Relaxed structures from a DFT study of Ti on Hf's site in a stack of orthorhombic Hf0.5Zr0.5O2 between TiN(111) electrodes with 5.6 more O per nm²

They can include metastable forms and reference structures, such as a clean host or a free molecule. Learned potentials proposed many of the starting structures, and made any amorphous part.

A periodic cell (Hf35N60O162Ti81Zr36, net moment 1.8 μB), relaxed in HSE06:
374
Lattice="15.1531 0 0 0 10.5307 0 -0.4786 1.3889 25.1728" pbc="T T T"
Ti 10.677 2.454 0.037
Ti 9.213 5.062 0.05
Ti 10.773 7.764 0.032
Ti 12.257 10.425 0.029
Ti 7.684 2.413 0.081
Ti 1.717 2.501 0.086
Ti 3.224 5.063 0.075
Ti 12.312 5.184 0.071
Ti 7.703 7.697 0.057
Ti 1.697 7.781 0.088
Ti 3.198 10.321 0.061
Ti 9.238 10.343 0.076
N 1.676 0.733 1.13
N 10.75 0.747 1.149
N 4.714 0.762 1.132
N 13.769 0.847 1.092
N 0.193 3.442 1.102
N 6.195 3.41 1.126
N 12.249 3.44 1.056
N 1.673 6.003 1.12
N 4.712 6.044 1.146
N 10.771 5.989 1.099
N 0.136 8.692 1.088
N 6.205 8.677 1.124
N 12.287 8.694 1.099
N 7.747 0.723 1.174
N 9.187 3.335 1.186
N 3.188 3.388 1.204
N 7.755 5.993 1.157
N 13.778 6.075 1.183
N 9.22 8.606 1.159
N 3.165 8.651 1.196
Ti 6.26 1.606 2.339
Ti 9.249 1.631 2.309
Ti 0.159 1.659 2.298
Ti 3.181 1.674 2.279
Ti 12.271 1.713 2.267
Ti 1.702 4.319 2.324
Ti 7.676 4.315 2.321
Ti 10.727 4.293 2.276
Ti 13.825 4.305 2.255
Ti 0.146 6.919 2.309
Ti 6.267 6.88 2.326
Ti 9.257 6.899 2.298
Ti 3.221 6.96 2.297
Ti 12.277 6.976 2.288
Ti 4.674 9.456 2.347
Ti 1.715 9.585 2.337
Ti 7.691 9.584 2.335
Ti 10.748 9.573 2.276
Ti 13.802 9.583 2.254
Ti 4.697 4.2 2.37
N 1.67 2.544 3.536
N 10.759 2.518 3.54
N 13.785 2.558 3.514
N 0.159 5.174 3.535
N 12.272 5.178 3.524
N 1.663 7.805 3.531
N 10.764 7.785 3.538
N 13.788 7.821 3.525
N 0.156 10.439 3.527
N 12.284 10.45 3.516
N 4.706 2.518 3.573
N 7.719 2.502 3.571
N 6.197 5.131 3.576
N 9.215 5.145 3.564
N 3.191 5.161 3.559
N 4.71 7.785 3.58
N 7.726 7.768 3.567
N 3.19 10.424 3.557
N 6.199 10.393 3.573
N 9.22 10.401 3.566
Ti 10.752 0.75 4.793
Ti 1.629 0.785 4.801
Ti 4.674 0.772 4.768
Ti 13.797 0.778 4.77
Ti 0.124 3.417 4.78
Ti 3.183 3.375 4.847
Ti 9.275 3.392 4.784
Ti 12.291 3.412 4.775
Ti 1.634 6.05 4.805
Ti 4.671 6.034 4.765
Ti 10.748 6.009 4.795
Ti 13.799 6.038 4.79
Ti 3.179 8.64 4.847
Ti 9.274 8.645 4.78
Ti 0.114 8.691 4.781
Ti 12.295 8.675 4.782
Ti 7.699 0.714 4.86
Ti 6.239 3.364 4.852
Ti 7.696 5.983 4.853
Ti 6.238 8.632 4.852
N 3.169 1.672 5.925
N 12.263 1.704 5.93
N 1.666 4.327 5.949
N 10.761 4.314 5.906
N 3.177 6.938 5.932
N 12.264 6.965 5.937
N 10.76 9.585 5.904
N 13.772 9.589 5.943
N 6.177 1.591 6.013
N 9.245 1.634 5.968
N 0.152 1.69 5.951
N 7.758 4.232 6.014
N 4.694 4.28 5.985
N 13.771 4.32 5.95
N 6.18 6.854 6.013
N 9.245 6.899 5.969
N 0.158 6.959 5.953
N 4.695 9.546 5.979
N 7.762 9.496 6.013
N 1.668 9.592 5.952
Ti 1.705 2.58 7.02
Ti 10.748 2.604 7.006
Ti 13.794 2.575 7.034
Ti 3.18 5.236 7.03
Ti 12.215 5.21 6.995
Ti 1.707 7.839 7.021
Ti 13.802 7.844 7.035
Ti 10.752 7.874 7.009
Ti 0.147 10.466 7.045
Ti 3.192 10.506 7.025
Ti 12.229 10.481 6.989
Ti 4.668 2.506 7.111
Ti 7.721 2.457 7.078
Ti 6.192 5.064 7.122
Ti 9.264 5.15 7.099
Ti 0.147 5.2 7.05
Ti 7.725 7.725 7.088
Ti 4.682 7.778 7.109
Ti 6.195 10.332 7.118
Ti 9.264 10.412 7.106
O 1.623 0.866 8.318
O 10.753 0.861 8.257
O 3.177 3.497 8.281
O 12.31 3.505 8.301
O 1.618 6.14 8.317
O 10.748 6.143 8.271
O 3.173 8.761 8.274
O 12.319 8.781 8.276
O 4.559 0.632 8.524
O 7.546 0.58 8.498
O 13.979 0.768 8.512
O 6.35 3.193 8.491
O 9.348 3.258 8.499
O -0.043 3.395 8.511
O 7.548 5.836 8.477
O 4.556 5.9 8.519
O 13.988 6.031 8.527
O 6.36 8.474 8.507
O 9.352 8.515 8.505
O -0.052 8.666 8.529
Hf 0.465 1.762 9.787
Hf 13.439 4.4 9.791
Hf 0.46 7.019 9.797
Hf 13.45 9.654 9.773
Hf 5.856 1.546 9.902
Hf 8.045 4.176 9.873
Hf 5.838 6.807 9.904
Hf 8.027 9.439 9.874
Hf 10.607 1.916 10.019
Hf 10.572 7.168 10.041
Hf 3.293 9.825 10.036
Hf 3.304 4.553 10.053
O 12.065 5.764 10.633
O 12.082 11.055 10.635
O 1.833 3.156 10.657
O 9.23 5.731 10.736
O 1.83 8.427 10.666
O 4.609 3.122 10.813
O 6.595 5.129 10.834
O 4.607 8.399 10.802
O 12.007 8.506 10.813
O 9.289 11.052 10.775
O 1.899 0.616 10.873
O 7.249 2.544 10.904
O 12.01 3.232 10.856
O 1.895 5.877 10.868
O 7.251 7.777 10.904
O 6.646 10.43 10.903
O 14.499 3.165 11.123
O 14.489 8.421 11.137
O 14.566 11.055 11.126
O 9.488 3.293 11.241
O 14.558 5.8 11.15
O 9.443 8.624 11.198
O 4.422 0.665 11.257
O 4.414 5.939 11.271
Zr 3.068 2.122 12.106
Zr 10.823 4.693 12.13
Zr 3.069 7.385 12.112
Zr 10.839 10.018 12.07
Zr 13.026 1.907 12.156
Zr 0.899 4.549 12.187
Zr 13.013 7.198 12.172
Zr 0.896 9.821 12.184
O 10.674 6.807 12.256
Zr 8.452 1.74 12.45
Zr 5.495 4.357 12.466
Zr 8.459 6.997 12.451
Zr 5.431 9.633 12.454
O 6.99 5.809 13.32
O 6.9 3.134 13.44
O 11.833 3.212 13.407
O 12.37 5.648 13.403
O 2.099 5.861 13.439
O 6.896 8.421 13.412
O 11.895 8.542 13.411
O 7.013 11.043 13.426
O 12.274 10.989 13.429
O 2.085 11.117 13.448
O 1.647 3.069 13.453
O 1.645 8.347 13.457
O 4.319 2.704 13.689
O 9.565 5.263 13.71
O 4.332 7.971 13.686
O 9.59 10.577 13.661
O 14.183 2.45 13.88
O -0.206 5.07 13.926
O 14.187 7.709 13.868
O -0.253 10.363 13.881
O 9.232 2.619 14.075
O 4.679 5.27 14.096
O 9.204 7.903 14.122
O 4.67 10.549 14.105
Hf 10.89 1.626 14.63
Hf 10.901 6.867 14.583
Hf 0.698 1.573 14.719
Hf 5.835 1.682 14.724
Hf 13.247 4.196 14.684
Hf 3.012 4.257 14.678
Hf 0.702 6.841 14.714
Hf 5.862 6.891 14.701
Hf 3.009 9.522 14.685
Hf 13.231 9.496 14.696
Hf 8.079 9.562 14.715
Ti 8.113 4.221 14.76
O 11.854 2.97 15.92
O 12.159 5.601 15.872
O 7.149 5.676 15.93
O 11.848 8.233 15.898
O 12.166 10.865 15.941
O 1.744 2.959 15.973
O 6.751 3.043 16.011
O 2.065 5.598 15.982
O 1.757 8.217 15.979
O 6.78 8.315 15.967
O 2.049 10.858 15.989
O 7.117 10.95 15.967
O 9.798 1.097 16.388
O 4.104 3.733 16.418
O 14.829 6.312 16.45
O 9.83 6.384 16.373
O 4.107 9 16.426
O 14.25 8.954 16.436
O 14.82 1.041 16.459
O 4.759 1.152 16.508
O 14.232 3.685 16.463
O 9.11 3.77 16.478
O 4.777 6.416 16.483
O 9.127 9.055 16.485
Zr 8.168 2.013 17.224
Zr 13.182 1.953 17.234
Zr 5.775 4.634 17.215
Zr 10.788 4.618 17.174
Zr 8.191 7.24 17.21
Zr 13.182 7.232 17.195
Zr 5.74 9.899 17.246
Zr 10.789 9.882 17.235
Zr 3.112 1.996 17.294
Zr 0.707 4.595 17.275
Zr 3.125 7.243 17.282
Zr 0.701 9.86 17.303
O 12.169 5.889 18.433
O 11.811 3.253 18.469
O 7.127 5.923 18.498
O 11.831 8.514 18.461
O 6.766 8.554 18.549
O 7.129 11.183 18.519
O 12.163 11.16 18.535
O 1.744 3.303 18.58
O 6.783 3.301 18.568
O 2.061 5.925 18.567
O 1.756 8.564 18.589
O 2.055 11.2 18.58
O 14.23 2.571 18.95
O 9.773 5.219 18.908
O 14.231 7.877 18.93
O 4.118 2.617 19.041
O 9.167 2.577 18.982
O -0.334 5.23 18.98
O 4.705 5.238 18.964
O 4.129 7.883 19.023
O 9.171 7.853 18.964
O -0.324 10.486 19.031
O 4.714 10.506 18.984
O 9.788 10.474 18.989
Hf 13.131 4.309 19.713
Hf 5.8 6.947 19.749
Hf 10.852 6.934 19.73
Hf 0.689 1.705 19.823
Hf 5.805 1.702 19.766
Hf 10.819 1.699 19.776
Hf 3.087 4.346 19.838
Hf 8.178 4.323 19.796
Hf 0.674 6.959 19.78
Hf 3.115 9.597 19.836
Hf 8.135 9.568 19.786
Hf 13.144 9.551 19.767
O 11.827 3.018 21.047
O 12.135 5.639 20.954
O 11.79 8.299 21.019
O 7.074 5.624 21.067
O 7.084 10.899 21.083
O 12.179 10.972 21.146
O 1.699 3.019 21.172
O 6.763 3.02 21.171
O 2.048 5.677 21.178
O 1.674 8.297 21.195
O 6.781 8.26 21.164
O 2.097 10.916 21.175
O 9.682 6.298 21.337
O 14.193 3.672 21.366
O 4.705 6.32 21.399
O -0.38 6.381 21.418
O 14.146 8.999 21.435
O 4.721 11.6 21.421
O 9.717 11.574 21.428
O 9.207 3.665 21.461
O 9.177 8.934 21.481
O -0.323 11.584 21.533
O 4.114 3.69 21.554
O 4.117 8.925 21.558
Zr 8.173 1.968 22.247
Zr 10.791 9.86 22.222
Zr 3.137 1.989 22.251
Zr 13.254 2.098 22.331
Zr 10.818 4.723 22.316
Zr 3.137 7.179 22.289
Zr 8.174 7.171 22.264
Zr 0.581 9.839 22.268
Zr 5.678 4.739 22.406
Zr 0.429 4.755 22.38
Zr 5.667 9.992 22.413
Zr 13.225 7.297 22.528
O 11.686 6.316 23.349
O 14.056 5.536 23.623
O 11.905 8.873 23.649
O 11.862 3.228 23.73
O 7.01 5.877 23.727
O -0.273 3.075 23.846
O 4.23 5.714 23.842
O -0.222 8.416 23.817
O 7.132 11.051 23.774
O 5.746 3.221 23.889
O 9.599 5.263 23.861
O 1.453 5.651 23.941
O 5.735 8.496 23.903
O 1.239 10.877 23.94
O 4.234 10.954 23.853
O 13.337 11.235 23.901
O 8.658 2.822 24.02
O 2.751 2.94 24.011
O 2.741 8.235 24
O 8.717 8.153 23.989
O 10.225 10.882 23.989
Ti 13.381 4.007 25.074
Ti -0.376 6.643 25.113
Ti 5.713 6.651 25.139
Ti 13.308 9.132 25.086
Ti -0.317 11.875 25.137
Ti 5.734 11.901 25.134
Ti 4.194 3.997 25.162
Ti 4.175 9.264 25.164

A periodic cell (Hf35N60O162Ti81Zr36, net moment 2.5 μB), relaxed in HSE06:
374
Lattice="15.1531 0 0 0 10.5307 0 -0.4786 1.3889 25.1728" pbc="T T T"
Ti 10.689 2.463 0.05
Ti 1.81 2.558 0.042
Ti 4.636 2.639 0.016
Ti 9.186 5.053 0.049
Ti 7.712 7.708 0.045
Ti 10.784 7.771 0.046
Ti 4.616 7.907 0.011
Ti 12.276 10.447 0.011
Ti 7.695 2.423 0.07
Ti 3.237 5.049 0.074
Ti 12.306 5.198 0.064
Ti 1.774 7.83 0.051
Ti 3.198 10.305 0.056
Ti 9.201 10.334 0.068
N 12.289 3.45 1.032
N 10.732 0.743 1.14
N 1.684 0.771 1.127
N 4.702 0.785 1.124
N 13.744 0.82 1.103
N 0.218 3.431 1.103
N 6.196 3.416 1.135
N 1.673 6.042 1.126
N 10.755 5.987 1.092
N 4.705 6.066 1.139
N 0.164 8.683 1.089
N 6.2 8.681 1.129
N 12.309 8.709 1.091
N 7.753 0.732 1.179
N 9.183 3.334 1.185
N 3.212 3.407 1.237
N 7.757 6.002 1.162
N 13.77 6.064 1.162
N 9.225 8.601 1.157
N 3.192 8.668 1.229
Ti 10.732 4.276 2.249
Ti 0.097 1.639 2.279
Ti 6.257 1.6 2.323
Ti 9.221 1.643 2.317
Ti 3.179 1.701 2.309
Ti 12.291 1.722 2.259
Ti 1.722 4.266 2.316
Ti 7.703 4.317 2.333
Ti 13.797 4.343 2.279
Ti 0.081 6.897 2.321
Ti 6.264 6.875 2.314
Ti 9.225 6.909 2.302
Ti 3.205 6.982 2.323
Ti 12.278 6.979 2.27
Ti 1.727 9.531 2.324
Ti 7.723 9.579 2.337
Ti 10.751 9.569 2.252
Ti 13.784 9.63 2.268
Ti 4.681 4.218 2.372
Ti 4.668 9.483 2.353
N 10.758 2.517 3.535
N 1.673 2.551 3.541
N 13.792 2.565 3.511
N 0.161 5.184 3.519
N 12.279 5.178 3.521
N 1.663 7.81 3.534
N 10.764 7.781 3.531
N 13.797 7.821 3.519
N 0.161 10.451 3.514
N 12.285 10.453 3.519
N 4.704 2.524 3.574
N 7.72 2.503 3.58
N 6.198 5.138 3.57
N 9.214 5.143 3.567
N 3.192 5.173 3.558
N 4.705 7.793 3.577
N 7.729 7.771 3.574
N 3.187 10.435 3.552
N 6.198 10.401 3.565
N 9.218 10.4 3.568
Ti 10.754 0.739 4.758
Ti 1.62 0.799 4.796
Ti 4.696 0.773 4.804
Ti 13.804 0.782 4.792
Ti 0.143 3.428 4.77
Ti 6.246 3.353 4.837
Ti 9.293 3.407 4.792
Ti 12.277 3.406 4.778
Ti 4.703 6.041 4.803
Ti 10.75 5.997 4.764
Ti 13.808 6.042 4.811
Ti 1.628 6.058 4.802
Ti 6.245 8.62 4.828
Ti 0.139 8.7 4.781
Ti 9.297 8.663 4.794
Ti 12.283 8.671 4.779
Ti 7.678 0.718 4.866
Ti 3.187 3.4 4.862
Ti 7.679 5.995 4.864
Ti 3.179 8.665 4.86
N 3.166 1.689 5.934
N 12.256 1.694 5.939
N 1.662 4.338 5.944
N 10.765 4.312 5.891
N 3.176 6.956 5.938
N 12.258 6.957 5.944
N 1.664 9.607 5.944
N 10.769 9.579 5.885
N 13.772 9.592 5.946
N 6.172 1.607 6.013
N 9.253 1.631 5.973
N 0.157 1.695 5.954
N 7.753 4.23 6.019
N 4.704 4.282 5.989
N 13.768 4.321 5.953
N 6.175 6.87 6.013
N 9.256 6.898 5.971
N 0.164 6.961 5.957
N 4.706 9.546 5.984
N 7.756 9.492 6.022
Ti 1.694 2.598 7.025
Ti 10.757 2.615 7.013
Ti 13.809 2.588 7.024
Ti 3.17 5.241 7.025
Ti 12.192 5.198 6.987
Ti 1.697 7.856 7.026
Ti 10.759 7.884 7.016
Ti 13.813 7.856 7.023
Ti 0.159 10.47 7.049
Ti 3.18 10.507 7.019
Ti 12.199 10.466 6.977
Ti 7.71 2.443 7.081
Ti 4.678 2.525 7.109
Ti 6.197 5.09 7.112
Ti 9.285 5.135 7.098
Ti 0.157 5.2 7.056
Ti 7.711 7.71 7.08
Ti 4.694 7.795 7.107
Ti 6.2 10.36 7.108
Ti 9.294 10.392 7.104
O 1.631 0.874 8.321
O 10.759 0.86 8.26
O 3.181 3.505 8.281
O 12.321 3.513 8.294
O 1.626 6.145 8.321
O 10.753 6.142 8.272
O 3.177 8.769 8.275
O 12.329 8.792 8.27
O 4.569 0.642 8.52
O 7.544 0.583 8.502
O 13.998 0.777 8.521
O 6.365 3.2 8.502
O 9.361 3.257 8.503
O -0.034 3.403 8.511
O 7.552 5.841 8.479
O 4.566 5.911 8.513
O 14 6.038 8.531
O 6.373 8.479 8.516
O 9.362 8.516 8.503
O -0.045 8.674 8.527
Hf 0.466 1.762 9.786
Hf 13.442 4.406 9.792
Hf 0.462 7.021 9.795
Hf 13.454 9.66 9.774
Hf 5.859 1.545 9.905
Hf 8.04 4.174 9.868
Hf 5.84 6.808 9.906
Hf 8.022 9.438 9.867
Hf 10.605 1.915 10.019
Hf 10.57 7.166 10.041
Hf 3.295 9.828 10.037
Hf 3.305 4.556 10.053
O 12.066 5.764 10.633
O 12.083 11.055 10.635
O 1.835 3.16 10.659
O 9.23 5.73 10.735
O 1.833 8.43 10.667
O 4.609 3.124 10.814
O 12.009 3.231 10.849
O 6.6 5.133 10.84
O 4.607 8.401 10.804
O 12.009 8.504 10.807
O 9.289 11.051 10.776
O 1.899 0.618 10.875
O 7.246 2.548 10.912
O 1.896 5.88 10.871
O 7.248 7.781 10.912
O 6.651 10.432 10.908
O 14.499 3.168 11.122
O 14.49 8.424 11.136
O 14.567 11.058 11.131
O 9.486 3.291 11.24
O 14.56 5.803 11.152
O 9.442 8.622 11.193
O 4.423 0.665 11.258
O 4.415 5.941 11.27
Zr 3.07 2.125 12.107
Zr 10.821 4.69 12.128
Zr 3.071 7.387 12.113
Zr 10.838 10.015 12.067
Zr 13.025 1.908 12.153
Zr 0.9 4.55 12.187
Zr 13.014 7.197 12.169
Zr 0.898 9.821 12.184
O 10.671 6.806 12.257
Zr 8.45 1.738 12.45
Zr 8.457 6.995 12.45
Zr 5.496 4.355 12.467
Zr 5.432 9.632 12.457
O 6.993 5.808 13.327
O 6.898 3.134 13.447
O 11.833 3.21 13.403
O 12.371 5.646 13.398
O 2.099 5.861 13.441
O 6.893 8.42 13.42
O 11.895 8.541 13.407
O 7.014 11.041 13.431
O 12.275 10.988 13.425
O 2.086 11.117 13.449
O 1.646 3.068 13.453
O 1.645 8.345 13.458
O 4.318 2.701 13.696
O 9.568 5.258 13.712
O 4.331 7.968 13.691
O 9.59 10.573 13.66
O 14.183 2.448 13.879
O -0.205 5.069 13.927
O 14.187 7.707 13.868
O -0.252 10.361 13.883
O 9.232 2.618 14.072
O 4.68 5.268 14.098
O 9.203 7.902 14.119
O 4.671 10.547 14.109
Hf 10.889 1.624 14.625
Hf 10.899 6.864 14.579
Hf 0.698 1.571 14.718
Hf 5.836 1.68 14.728
Hf 13.247 4.193 14.68
Hf 3.012 4.255 14.676
Hf 0.701 6.84 14.713
Hf 5.862 6.887 14.705
Hf 3.009 9.52 14.685
Hf 13.23 9.494 14.692
Hf 8.079 9.559 14.718
Ti 8.113 4.219 14.764
O 11.853 2.969 15.914
O 12.159 5.6 15.869
O 7.146 5.671 15.936
O 11.845 8.233 15.895
O 12.166 10.864 15.938
O 1.743 2.958 15.972
O 6.748 3.039 16.02
O 2.065 5.598 15.982
O 1.754 8.217 15.98
O 6.779 8.311 15.975
O 2.05 10.857 15.99
O 7.115 10.945 15.972
O 9.795 1.094 16.386
O 4.102 3.731 16.423
O 9.827 6.38 16.37
O 4.105 8.997 16.433
O 14.246 8.952 16.436
O 14.821 1.039 16.459
O 4.758 1.147 16.514
O 14.229 3.682 16.461
O 9.109 3.765 16.477
O 14.828 6.311 16.451
O 4.775 6.412 16.49
O 9.126 9.049 16.487
Zr 8.166 2.008 17.227
Zr 13.179 1.95 17.229
Zr 5.773 4.63 17.223
Zr 10.786 4.616 17.169
Zr 8.189 7.234 17.215
Zr 13.179 7.229 17.19
Zr 10.788 9.879 17.229
Zr 3.111 1.993 17.294
Zr 0.705 4.592 17.271
Zr 3.123 7.239 17.282
Zr 0.701 9.857 17.299
Zr 5.739 9.895 17.252
O 12.166 5.885 18.429
O 11.807 3.248 18.462
O 7.121 5.921 18.504
O 11.825 8.51 18.459
O 7.124 11.181 18.523
O 12.162 11.155 18.532
O 1.74 3.298 18.578
O 6.78 3.298 18.58
O 2.06 5.919 18.568
O 1.751 8.559 18.59
O 6.762 8.551 18.561
O 2.054 11.194 18.579
O 14.226 2.566 18.947
O 9.769 5.216 18.902
O 14.226 7.872 18.926
O 4.113 2.611 19.048
O 9.164 2.573 18.985
O -0.336 5.225 18.979
O 4.703 5.233 18.978
O 9.167 7.847 18.968
O 4.123 7.875 19.032
O -0.326 10.481 19.027
O 4.711 10.501 18.994
O 9.783 10.47 18.981
Hf 13.127 4.304 19.706
Hf 10.851 6.928 19.731
Hf 0.687 1.701 19.816
Hf 5.801 1.697 19.774
Hf 10.814 1.691 19.771
Hf 3.079 4.339 19.841
Hf 8.179 4.324 19.8
Hf 5.795 6.943 19.761
Hf 0.671 6.955 19.775
Hf 13.14 9.547 19.758
Hf 3.11 9.591 19.837
Hf 8.137 9.565 19.789
O 12.131 5.63 20.949
O 11.822 3.01 21.036
O 11.794 8.29 21.022
O 7.071 5.619 21.07
O 7.081 10.894 21.082
O 12.177 10.963 21.144
O 1.699 3.01 21.166
O 6.755 3.017 21.189
O 2.037 5.671 21.181
O 1.666 8.292 21.199
O 6.774 8.258 21.182
O 2.094 10.91 21.176
O 9.682 6.287 21.336
O 14.187 3.669 21.364
O 4.703 6.316 21.422
O -0.393 6.383 21.41
O 14.143 8.998 21.427
O 4.722 11.595 21.439
O 9.718 11.563 21.423
O 9.209 3.66 21.462
O 9.183 8.927 21.48
O -0.323 11.584 21.527
O 4.108 3.686 21.56
O 4.109 8.919 21.562
Zr 8.18 1.963 22.247
Zr 10.794 9.854 22.233
Zr 3.129 1.983 22.251
Zr 13.242 2.084 22.322
Zr 10.826 4.713 22.32
Zr 3.124 7.176 22.288
Zr 8.178 7.163 22.267
Zr 0.568 9.843 22.265
Zr 5.68 4.721 22.409
Zr 0.402 4.758 22.384
Zr 5.669 9.977 22.415
Zr 13.227 7.305 22.52
O 11.697 6.315 23.342
O 14.059 5.558 23.631
O 11.873 3.218 23.719
O 7.012 5.866 23.731
O 11.916 8.864 23.662
O -0.267 3.081 23.845
O -0.243 8.419 23.817
O 7.131 11.038 23.768
O 5.722 3.23 23.916
O 9.614 5.265 23.867
O 1.46 5.679 23.933
O 4.222 5.699 23.871
O 5.709 8.502 23.926
O 1.25 10.888 23.934
O 4.215 10.94 23.871
O 13.344 11.225 23.882
O 8.648 2.824 24.013
O 2.751 2.947 24.013
O 8.708 8.149 23.984
O 2.737 8.24 24.006
O 10.226 10.883 23.987
Ti -0.33 1.39 25.146
Ti 13.426 3.935 25.111
Ti -0.339 6.651 25.114
Ti 13.331 9.138 25.116
Ti 5.745 11.901 25.147
Ti 5.726 6.65 25.155
